Relaxed crystal structures

Y3MgRh4 (R-3m), relaxed in r2SCAN:
{"group": "R-3m", "cell": {"a": 4.734, "c": 23.117}, "sites": [["Y", "3a", 0, 0, 0], ["Y", "6c", 0, 0, 0.2444], ["Mg", "3b", 0, 0, 0.5], ["Rh", "6c", 0, 0, 0.1246], ["Rh", "6c", 0, 0, 0.3764]]}

Y5Mg4Ru4 (I4/m), relaxed in r2SCAN:
{"group": "I4/m", "cell": {"a": 11.552, "c": 4.152}, "sites": [["Y", "2a", 0, 0, 0], ["Y", "8h", 0.2952, 0.3695, 0], ["Mg", "8h", 0.1107, 0.5834, 0], ["Ru", "8h", 0.0578, 0.2374, 0]]}

Y5Mg4Ru4 (I4/mmm), relaxed in r2SCAN:
{"group": "I4/mmm", "cell": {"a": 3.41, "c": 48.41}, "sites": [["Y", "2a", 0, 0, 0], ["Y", "4e", 0, 0, 0.0695], ["Y", "4e", 0, 0, 0.1385], ["Ru", "4e", 0, 0, 0.465], ["Ru", "4e", 0, 0, 0.394], ["Mg", "4e", 0, 0, 0.3102], ["Mg", "4e", 0, 0, 0.2299]]}

YMg3Rh (Cmcm), relaxed in r2SCAN:
{"group": "Cmcm", "cell": {"a": 3.985, "b": 16.083, "c": 8.197}, "sites": [["Y", "4c", 0, 0.1292, 0.25], ["Rh", "4c", 0, 0.7496, 0.25], ["Mg", "4c", 0, 0.9208, 0.25], ["Mg", "8f", 0, 0.3101, 0.0599]]}

Y2Mg3In3 (Pmmm), relaxed in r2SCAN:
{"group": "Pmmm", "cell": {"a": 4.59, "b": 4.679, "c": 8.991}, "sites": [["Y", "2q", 0, 0, 0.2531], ["Mg", "1e", 0, 0.5, 0], ["Mg", "2t", 0.5, 0.5, 0.2494], ["In", "1b", 0.5, 0, 0], ["In", "1d", 0.5, 0, 0.5], ["In", "1g", 0, 0.5, 0.5]]}
